Relaxed structures: Pm-3m KMgF3(100) on P-43m Cu3TaSe4(100)

4 cells of KMgF3(100) on 2 of Cu3TaSe4(100), with [001] along [011]; the film is strained by +0.6% and +0.6% in the plane and −0.1% along its normal. The learned potential PET-MAD placed the film on the substrate, for up to three pairs of terminations. DFT then relaxed up to 6 Å on each side of the interface, with the rest of the substrate held and the rest of the film rigid, and the same atoms of each slab alone.

The interface (24 Cu, 60 F, 20 K, 20 Mg, 32 Se and 8 Ta atoms), relaxed in r2SCAN+rVV10:
164
Lattice="5.6194 5.6194 0 -5.6194 5.6194 0 0 0 56" pbc="T T F"
Cu 2.8 2.812 7.226
Se -1.388 4.231 8.319
Se 1.387 7.006 8.315
Se 1.371 1.375 8.355
Se 4.24 4.24 8.354
Cu -2.756 5.614 9.748
Cu 2.743 5.622 9.75
Cu 0 8.363 9.749
Ta 2.807 8.429 9.652
Ta 2.806 2.809 9.801
Cu -0.005 2.867 9.752
Se 4.202 7.028 11.112
Se 1.407 9.823 11.114
Se 1.39 4.224 11.191
Se -1.399 7.009 11.188
Cu -2.81 2.81 12.549
Cu 2.81 2.81 12.549
Se 1.397 1.397 13.946
Se -1.397 4.222 13.946
Se 4.222 4.222 13.946
Se 1.397 7.017 13.946
Ta -2.81 2.81 15.359
Cu 0 2.81 15.359
Ta 2.81 2.81 15.359
Cu -2.81 5.619 15.359
Cu 2.81 5.619 15.359
Cu 0 8.429 15.359
Se -1.397 1.397 16.771
Se -4.222 4.222 16.771
Se 1.397 4.222 16.771
Se -1.397 7.017 16.771
Cu -2.81 2.81 18.168
Cu 2.81 2.81 18.168
Se 1.397 1.397 19.566
Se -1.397 4.222 19.566
Se 4.222 4.222 19.566
Se 1.397 7.017 19.566
Ta -2.81 2.81 20.978
Cu 0 2.81 20.978
Ta 2.81 2.81 20.978
Cu -2.81 5.619 20.978
Cu 2.81 5.619 20.978
Cu 0 8.429 20.978
Se -1.397 1.397 22.391
Se -4.222 4.222 22.391
Se 1.397 4.222 22.391
Se -1.397 7.017 22.391
Cu -2.808 2.812 23.752
Cu 2.811 2.813 23.813
Se -1.389 4.238 25.124
Se 1.386 7.015 25.126
Se 1.408 1.418 25.218
Se 4.206 4.217 25.216
Ta -2.814 2.819 26.51
Cu 0.003 2.878 26.576
Cu -2.749 5.634 26.572
Cu 2.747 5.622 26.575
Cu -0.008 8.377 26.572
Ta 2.807 2.819 26.676
Se -1.385 1.39 27.938
Se -4.246 4.254 27.93
Se 1.375 4.251 28.006
Se -1.38 7.006 28.006
Cu -2.817 2.825 29.092
F -0.009 0.029 31
F -2.819 2.839 31.006
F -0.046 2.836 30.958
F 2.801 2.84 31.003
Mg 1.396 4.244 30.981
F -2.822 5.612 30.958
F -0.009 5.65 30.961
F 2.803 5.688 30.959
Mg -1.415 7.055 30.981
F 0.029 8.461 30.958
Mg -1.354 1.375 31.082
Mg -4.282 4.303 31.08
K 1.423 1.464 32.934
K 4.178 4.217 32.936
K -1.389 4.271 32.938
K 1.37 7.029 32.938
F -1.423 1.445 32.995
F -4.216 4.236 32.994
F 1.39 4.25 32.961
F -1.411 7.051 32.961
F -0.011 0.031 34.943
F -0.009 2.843 34.946
F 2.799 2.841 34.941
Mg 1.394 4.246 34.948
F 2.798 5.649 34.945
F -2.819 5.652 34.946
F -0.011 5.651 34.944
Mg -1.416 7.055 34.948
F -0.014 8.46 34.946
Mg -1.416 1.437 34.962
F -2.821 2.841 34.953
Mg -4.225 4.245 34.961
F -1.416 1.437 36.929
K 1.394 1.437 36.929
F -4.226 4.246 36.929
K -1.416 4.246 36.929
F 1.394 4.246 36.929
K 4.203 4.246 36.929
F -1.416 7.056 36.929
K 1.394 7.056 36.929
F -0.011 0.032 38.902
Mg -1.416 1.437 38.902
F -2.821 2.841 38.902
F -0.011 2.841 38.902
F 2.798 2.841 38.902
Mg -4.226 4.246 38.902
Mg 1.394 4.246 38.902
F -2.821 5.651 38.902
F -0.011 5.651 38.902
F 2.798 5.651 38.902
Mg -1.416 7.056 38.902
F -0.011 8.461 38.902
F -1.416 1.437 40.874
K 1.394 1.437 40.874
F -4.226 4.246 40.874
K -1.416 4.246 40.874
F 1.394 4.246 40.874
K 4.203 4.246 40.874
F -1.416 7.056 40.874
K 1.394 7.056 40.874
F -0.011 0.032 42.847
Mg -1.416 1.437 42.847
F -2.821 2.841 42.847
F -0.011 2.841 42.847
F 2.798 2.841 42.847
Mg -4.226 4.246 42.847
Mg 1.394 4.246 42.847
F -2.821 5.651 42.847
F -0.011 5.651 42.847
F 2.798 5.651 42.847
Mg -1.416 7.056 42.847
F -0.011 8.461 42.847
F -1.417 1.438 44.827
K 1.391 1.435 44.814
F -4.227 4.248 44.827
K -1.419 4.245 44.814
F 1.393 4.248 44.827
K 4.201 4.245 44.814
F -1.417 7.058 44.827
K 1.391 7.054 44.814
F -0.011 0.033 46.798
Mg -1.418 1.437 46.814
F -2.821 2.843 46.798
F -0.011 2.842 46.795
F 2.798 2.843 46.798
Mg -4.228 4.247 46.814
Mg 1.392 4.247 46.814
F -2.821 5.652 46.795
F -0.011 5.653 46.798
F 2.798 5.652 46.795
Mg -1.418 7.057 46.814
F -0.011 8.461 46.795
K 1.394 1.439 48.704
K -1.416 4.249 48.704
K 4.204 4.249 48.704
K 1.394 7.059 48.704
F -1.419 1.439 48.786
F -4.228 4.249 48.786
F 1.391 4.249 48.786
F -1.419 7.059 48.786

The strained slab of Pm-3m KMgF3(100) alone (60 F, 20 K and 20 Mg atoms), relaxed in r2SCAN+rVV10:
100
Lattice="5.6194 5.6194 0 -5.6194 5.6194 0 0 0 32" pbc="T T F"
F -0.014 0.035 7.075
F -2.823 2.846 7.074
F -0.013 2.847 7.077
F 2.796 2.846 7.074
F -2.825 5.658 7.076
F -0.016 5.655 7.074
F 2.795 5.658 7.078
F -0.015 8.465 7.075
Mg -1.418 1.442 7.186
Mg -4.229 4.25 7.186
Mg 1.392 4.251 7.187
Mg -1.419 7.061 7.186
F -1.419 1.442 9.12
K 1.391 1.443 9.062
F -4.231 4.25 9.118
F 1.389 4.25 9.12
K -1.419 4.256 9.057
K 4.202 4.254 9.059
F -1.419 7.06 9.12
K 1.393 7.06 9.061
F -0.016 0.035 11.086
Mg -1.418 1.442 11.096
F -2.824 2.846 11.087
F -0.016 2.846 11.089
F 2.795 2.846 11.085
Mg -4.229 4.251 11.096
Mg 1.391 4.251 11.096
F -2.827 5.657 11.088
F -0.017 5.656 11.087
F 2.794 5.657 11.087
Mg -1.42 7.061 11.096
F -0.015 8.465 11.088
F -1.419 1.441 13.069
K 1.391 1.441 13.069
F -4.228 4.251 13.069
K -1.419 4.251 13.069
F 1.391 4.251 13.069
K 4.201 4.251 13.069
F -1.419 7.06 13.069
K 1.391 7.06 13.069
F -0.014 0.036 15.042
Mg -1.419 1.441 15.042
F -2.824 2.846 15.042
F -0.014 2.846 15.042
F 2.796 2.846 15.042
Mg -4.228 4.251 15.042
Mg 1.391 4.251 15.042
F -2.824 5.655 15.042
F -0.014 5.655 15.042
F 2.796 5.655 15.042
Mg -1.419 7.06 15.042
F -0.014 8.465 15.042
F -1.419 1.441 17.015
K 1.391 1.441 17.015
F -4.228 4.251 17.015
K -1.419 4.251 17.015
F 1.391 4.251 17.015
K 4.201 4.251 17.015
F -1.419 7.06 17.015
K 1.391 7.06 17.015
F -0.014 0.036 18.988
Mg -1.419 1.441 18.988
F -2.824 2.846 18.988
F -0.014 2.846 18.988
F 2.796 2.846 18.988
Mg -4.228 4.251 18.988
Mg 1.391 4.251 18.988
F -2.824 5.655 18.988
F -0.014 5.655 18.988
F 2.796 5.655 18.988
Mg -1.419 7.06 18.988
F -0.014 8.465 18.988
F -1.42 1.442 20.967
K 1.388 1.439 20.954
K -1.421 4.249 20.954
K 4.198 4.249 20.954
F -4.23 4.252 20.967
F 1.39 4.252 20.967
F -1.42 7.062 20.967
K 1.388 7.059 20.954
F -0.014 0.038 22.938
F -2.824 2.847 22.938
F -0.014 2.846 22.936
F 2.796 2.847 22.938
F -2.824 5.656 22.936
F -0.014 5.657 22.938
F 2.796 5.656 22.936
F -0.014 8.466 22.936
Mg -1.42 1.442 22.954
Mg -4.23 4.251 22.954
Mg 1.389 4.251 22.954
Mg -1.42 7.061 22.954
K 1.392 1.444 24.845
K -1.418 4.253 24.845
K 4.201 4.253 24.845
K 1.391 7.063 24.845
F -1.421 1.444 24.926
F -4.231 4.253 24.926
F 1.388 4.253 24.926
F -1.421 7.063 24.926

The interface (24 Cu, 60 F, 20 K, 20 Mg, 32 Se and 8 Ta atoms), relaxed in r2SCAN+rVV10:
164
Lattice="5.6194 5.6194 0 -5.6194 5.6194 0 0 0 56" pbc="T T F"
Cu 2.8 2.812 7.157
Se -1.388 4.231 8.25
Se 1.387 7.006 8.246
Se 1.371 1.375 8.287
Se 4.24 4.24 8.285
Ta 2.807 8.429 9.583
Ta 2.806 2.809 9.733
Cu -0.005 2.867 9.684
Cu -2.756 5.614 9.68
Cu 2.743 5.622 9.681
Cu 0 8.363 9.681
Se 4.202 7.028 11.043
Se 1.407 9.823 11.045
Se 1.39 4.224 11.122
Se -1.399 7.009 11.119
Cu -2.81 2.81 12.48
Cu 2.81 2.81 12.48
Se 1.397 1.397 13.877
Se -1.397 4.222 13.877
Se 4.222 4.222 13.877
Se 1.397 7.017 13.877
Ta -2.81 2.81 15.29
Cu 0 2.81 15.29
Ta 2.81 2.81 15.29
Cu -2.81 5.619 15.29
Cu 2.81 5.619 15.29
Cu 0 8.429 15.29
Se -1.397 1.397 16.703
Se -4.222 4.222 16.703
Se 1.397 4.222 16.703
Se -1.397 7.017 16.703
Cu -2.81 2.81 18.1
Cu 2.81 2.81 18.1
Se 1.397 1.397 19.497
Se -1.397 4.222 19.497
Se 4.222 4.222 19.497
Se 1.397 7.017 19.497
Ta -2.81 2.81 20.909
Cu 0 2.81 20.909
Ta 2.81 2.81 20.909
Cu -2.81 5.619 20.909
Cu 2.81 5.619 20.909
Cu 0 8.429 20.909
Se -1.397 1.397 22.322
Se -4.222 4.222 22.322
Se 1.397 4.222 22.322
Se -1.397 7.017 22.322
Cu -2.805 2.815 23.689
Cu 2.814 2.815 23.739
Se 1.411 1.414 25.14
Se -1.388 4.233 25.065
Se 4.218 4.221 25.137
Se 1.399 7.021 25.068
Ta -2.804 2.819 26.465
Cu 0.015 2.875 26.5
Cu -2.746 5.638 26.498
Cu 2.76 5.619 26.499
Cu -0.004 8.384 26.498
Ta 2.815 2.819 26.591
Se -1.38 1.395 27.893
Se -4.229 4.245 27.89
Se 1.394 4.241 27.939
Se -1.381 7.017 27.939
Cu -2.806 2.821 29.082
F -0.002 0.018 31.002
F -2.813 2.825 30.969
K 0.116 2.83 31.02
K 2.801 5.52 31.022
F -0.002 5.637 31.015
K -2.815 5.755 31.021
K -0.119 8.44 31.02
F 2.806 2.827 31.059
Mg -0.004 0.017 32.953
F -1.418 1.43 32.956
F 1.401 1.422 33.008
Mg -2.813 2.827 32.999
Mg 2.807 2.827 33.005
F -4.209 4.223 32.956
F -1.417 4.222 32.958
F 1.402 4.232 33.013
F 4.212 4.232 33.007
Mg -0.004 5.636 32.96
F -1.409 7.041 33.013
F 1.41 7.051 32.959
F -0.004 0.017 34.953
F -2.813 2.827 34.964
K -0.003 2.826 34.965
F 2.806 2.827 34.974
K -2.814 5.638 34.965
F -0.004 5.637 34.955
K 2.807 5.637 34.965
K -0.003 8.447 34.964
Mg -0.003 0.017 36.941
F -1.408 1.422 36.941
F 1.401 1.422 36.941
Mg -2.813 2.827 36.941
Mg 2.806 2.827 36.941
F -4.218 4.232 36.941
F -1.408 4.232 36.941
F 1.401 4.232 36.941
F 4.211 4.232 36.941
Mg -0.003 5.637 36.941
F -1.408 7.042 36.941
F 1.401 7.042 36.941
F -0.003 0.017 38.914
F -2.813 2.827 38.914
K -0.004 2.827 38.914
F 2.806 2.827 38.914
K -2.813 5.637 38.914
F -0.003 5.637 38.914
K 2.806 5.637 38.914
K -0.003 8.446 38.914
Mg -0.003 0.017 40.886
F -1.408 1.422 40.886
F 1.401 1.422 40.886
Mg -2.813 2.827 40.886
Mg 2.806 2.827 40.886
F -4.218 4.232 40.886
F -1.408 4.232 40.886
F 1.401 4.232 40.886
F 4.211 4.232 40.886
Mg -0.003 5.637 40.886
F -1.408 7.042 40.886
F 1.401 7.042 40.886
F -0.003 0.017 42.859
F -2.813 2.827 42.859
K -0.004 2.827 42.859
F 2.806 2.827 42.859
K -2.813 5.637 42.859
F -0.003 5.637 42.859
K 2.806 5.637 42.859
K -0.003 8.446 42.859
Mg -0.002 0.018 44.833
F -1.41 1.42 44.841
F 1.399 1.422 44.841
Mg -2.812 2.828 44.833
Mg 2.807 2.828 44.833
F -4.22 4.23 44.841
F -1.411 4.232 44.841
F 1.4 4.23 44.841
F 4.209 4.232 44.841
Mg -0.002 5.637 44.833
F -1.41 7.04 44.841
F 1.399 7.042 44.841
F -0.004 0.018 46.808
F -2.814 2.828 46.808
F 2.806 2.828 46.808
F -0.004 5.637 46.808
K -0.006 2.828 46.864
K -2.815 5.638 46.864
K 2.804 5.638 46.864
K -0.006 8.448 46.864
Mg -0.005 0.018 48.741
Mg -2.815 2.828 48.741
Mg 2.805 2.828 48.741
Mg -0.005 5.638 48.741
F 1.397 1.423 48.847
F -1.413 4.233 48.847
F 4.207 4.233 48.847
F 1.397 7.043 48.847
F -1.411 1.423 48.851
F -4.22 4.232 48.851
F 1.399 4.232 48.851
F -1.411 7.042 48.851

The strained slab of Pm-3m KMgF3(100) alone (60 F, 20 K and 20 Mg atoms), relaxed in r2SCAN+rVV10:
100
Lattice="5.6194 5.6194 0 -5.6194 5.6194 0 0 0 32" pbc="T T F"
F -0.006 0.021 7.077
F -2.816 2.831 7.077
F 2.804 2.831 7.077
F -0.006 5.641 7.077
K -0.005 2.832 7.159
K -2.814 5.641 7.159
K 2.805 5.641 7.159
K -0.005 8.451 7.159
Mg -0.005 0.021 9.043
Mg -2.815 2.831 9.043
Mg 2.805 2.831 9.043
Mg -0.005 5.641 9.043
F -1.41 1.426 9.067
F 1.4 1.426 9.067
F -4.22 4.236 9.067
F -1.41 4.236 9.067
F 1.399 4.236 9.067
F 4.209 4.236 9.067
F -1.41 7.045 9.067
F 1.4 7.045 9.067
F -0.005 0.021 11.034
F -2.815 2.831 11.034
K -0.005 2.831 11.046
F 2.804 2.831 11.034
K -2.814 5.641 11.046
F -0.005 5.64 11.034
K 2.805 5.641 11.046
K -0.005 8.45 11.046
Mg -0.005 0.021 13.015
F -1.41 1.425 13.015
F 1.4 1.426 13.015
Mg -2.814 2.83 13.015
Mg 2.805 2.83 13.015
F -4.219 4.235 13.015
F -1.41 4.235 13.015
F 1.4 4.235 13.015
F 4.21 4.235 13.015
Mg -0.005 5.64 13.015
F -1.41 7.045 13.015
F 1.4 7.045 13.015
F -0.005 0.021 14.987
F -2.814 2.83 14.987
K -0.005 2.83 14.987
F 2.805 2.83 14.987
K -2.814 5.64 14.987
F -0.005 5.64 14.987
K 2.805 5.64 14.987
K -0.005 8.45 14.987
Mg -0.005 0.021 16.96
F -1.41 1.425 16.96
F 1.4 1.426 16.96
Mg -2.814 2.83 16.96
Mg 2.805 2.83 16.96
F -4.219 4.235 16.96
F -1.41 4.235 16.96
F 1.4 4.235 16.96
F 4.21 4.235 16.96
Mg -0.005 5.64 16.96
F -1.41 7.045 16.96
F 1.4 7.045 16.96
F -0.005 0.021 18.933
F -2.814 2.83 18.933
K -0.005 2.83 18.933
F 2.805 2.83 18.933
K -2.814 5.64 18.933
F -0.005 5.64 18.933
K 2.805 5.64 18.933
K -0.005 8.45 18.933
Mg -0.004 0.021 20.907
F -1.411 1.424 20.915
F 1.398 1.426 20.914
Mg -2.813 2.831 20.907
Mg 2.806 2.831 20.907
F -4.221 4.233 20.915
F -1.412 4.235 20.914
F 1.399 4.233 20.915
F 4.208 4.235 20.914
Mg -0.004 5.641 20.907
F -1.411 7.043 20.915
F 1.398 7.045 20.914
F -0.005 0.021 22.882
F -2.815 2.831 22.882
K -0.007 2.832 22.938
F 2.804 2.831 22.882
K -2.816 5.641 22.938
F -0.005 5.641 22.882
K 2.803 5.641 22.938
K -0.007 8.451 22.938
Mg -0.006 0.022 24.815
Mg -2.816 2.832 24.815
Mg 2.804 2.832 24.815
Mg -0.006 5.641 24.815
F -1.412 1.426 24.925
F 1.396 1.427 24.92
F -4.222 4.236 24.925
F -1.414 4.236 24.92
F 1.398 4.236 24.925
F 4.205 4.236 24.92
F -1.412 7.045 24.925
F 1.396 7.046 24.92
